Relaxed surfaces of C2WAl (P63/mmc)

Miller indices refer to the conventional cell with roughly a = 3.0 Å, c = 10.2 Å. A slab's termination, or an adsorbate's site, needn't be the most stable one. Unless it was free, the lattice is the bulk crystal's, which may come from another functional.

A (10-12) slab (10 Al, 20 C and 10 W atoms), relaxed in r2SCAN:
40
Lattice="2.9743 0 0 0 11.4877 0 0 0 26.6142" pbc="T T F"
C 1.519 1.938 8.166
W 2.964 0.359 8.306
C 1.498 10.398 8.298
Al 1.493 3.801 8.738
C 1.497 7.532 8.733
Al 0.013 9.043 8.73
W 0.008 6.225 9.144
C 1.489 1.464 9.546
C 0.007 4.121 10.002
W 1.493 10.991 10.54
C 0.007 9.456 10.771
Al 0.011 2.257 11.039
Al 1.495 8.032 11.112
C 0.008 6.528 11.156
W 1.495 4.943 11.336
C 0.006 0.363 11.892
C 1.495 2.993 12.296
W 0.007 9.932 12.91
C 1.494 8.368 13.114
Al 1.494 1.131 13.272
Al 0.007 6.874 13.272
C 1.494 5.381 13.43
W 0.007 3.816 13.634
C 1.495 10.756 14.249
C 0.006 1.898 14.652
W 1.495 8.806 15.208
Al 1.495 5.717 15.433
C 0.008 7.22 15.388
Al 0.011 0.004 15.505
C 0.007 4.293 15.774
W 1.493 2.757 16.005
C 0.007 9.627 16.543
C 1.489 0.797 16.999
W 0.008 7.523 17.401
Al 0.013 4.705 17.814
C 1.497 6.217 17.811
Al 1.493 9.948 17.806
W 2.964 1.902 18.239
C 1.498 3.351 18.246
C 1.519 0.323 18.378

A (10-13) slab (10 Al, 20 C and 10 W atoms), relaxed in r2SCAN with the first 14 atoms held:
40
Lattice="2.9743 0 0 1.4871 12.8507 0 0 0 24.4161" pbc="T T F"
C 1.487 6.681 10.385
Al 2.974 8.204 10.457
C 1.487 9.727 10.529
W 2.974 11.288 10.629
C 2.974 3.044 10.872
Al 2.974 1.004 11.486
C 1.487 11.815 12.1
W 1.487 3.572 12.344
C 2.974 5.132 12.443
Al 1.487 6.655 12.515
C 2.974 8.178 12.587
W 1.487 9.739 12.687
C 1.487 1.495 12.93
Al 2.974 12.306 13.544
Al 2.974 3.798 7.743
C 2.974 1.874 7.907
C 2.974 8.234 8.184
C 2.974 11.338 8.301
W 1.487 6.884 8.406
Al 1.487 9.866 8.467
C 1.487 4.678 8.631
W 1.487 12.847 8.584
Al 1.487 2.402 9.585
C 1.487 0.458 10.067
W 2.974 5.106 10.231
C 2.975 10.325 14.218
W 2.974 2.117 14.44
Al 2.974 5.115 14.441
C 1.487 3.664 14.512
C 1.487 6.6 14.589
W 2.974 8.23 14.697
C 2.975 0.024 15.082
Al 1.488 10.419 15.594
C 1.487 8.553 16.31
C 1.486 12.191 16.382
W 1.489 0.891 16.49
Al 1.487 3.732 16.596
W 1.488 6.601 16.587
C 2.974 2.328 16.756
C 2.975 5.262 16.853

A (20-23) slab (18 Al, 36 C and 18 W atoms), relaxed in r2SCAN with the first 27 atoms held:
72
Lattice="2.9743 0 0 1.4871 21.9414 0 0 0 26.9363" pbc="T T F"
C 2.974 10.185 11.33
Al 1.487 8.703 11.689
C 2.974 7.221 12.049
W 1.487 0.286 12.192
C 2.974 12.631 12.25
Al 2.974 2.991 12.292
C 1.487 15.292 12.334
W 1.487 5.696 12.392
C 1.487 20.702 12.535
Al 2.974 19.22 12.895
C 1.487 17.738 13.254
W 2.974 10.803 13.397
C 2.974 1.206 13.455
C 1.487 3.868 13.539
Al 1.487 13.508 13.497
W 2.974 16.213 13.598
C 1.487 9.278 13.74
Al 2.974 7.796 14.1
C 1.487 6.314 14.46
W 1.487 21.32 14.602
Al 1.487 2.084 14.703
C 1.487 11.724 14.661
C 2.974 14.385 14.745
W 2.974 4.788 14.803
C 2.974 19.795 14.946
Al 1.487 18.313 15.305
C 2.974 16.831 15.665
C 2.974 0.447 7.596
W 1.486 1.94 7.598
Al 2.974 20.997 8.139
C 1.549 13.834 8.338
C 1.485 19.463 8.298
C 2.974 3.01 8.576
W 2.939 12.294 8.645
Al 1.479 15.747 8.71
C 1.502 10.827 8.777
W 2.972 18.207 8.85
Al 2.992 9.541 9.329
C 1.492 7.976 9.526
W 2.974 1.124 9.801
C 1.472 13.499 9.767
Al 1.488 3.779 9.931
C 2.97 16.187 9.936
W 2.976 6.755 10.142
C 2.974 21.552 10.11
Al 1.486 20.159 10.604
C 2.973 18.679 10.827
C 1.487 2.096 11.041
C 2.975 4.788 11.01
W 1.483 11.664 10.953
Al 2.978 14.424 11.164
W 1.486 17.128 11.184
W 1.487 9.818 15.818
Al 2.974 12.593 15.786
C 1.487 0.324 15.851
C 2.974 2.964 16.03
C 2.975 8.372 16.138
W 1.488 15.357 16.054
Al 1.488 6.965 16.404
W 2.974 20.29 16.922
C 2.975 5.614 16.962
C 2.975 10.872 17.04
Al 2.974 0.754 17.093
W 1.486 4.196 17.125
C 1.489 13.56 17.292
C 1.486 18.996 17.438
C 2.975 2.662 17.475
Al 2.972 17.515 17.64
Al 1.489 11.521 18.035
C 1.485 16.228 18.211
W 2.977 14.798 18.382
C 1.478 13.289 18.759
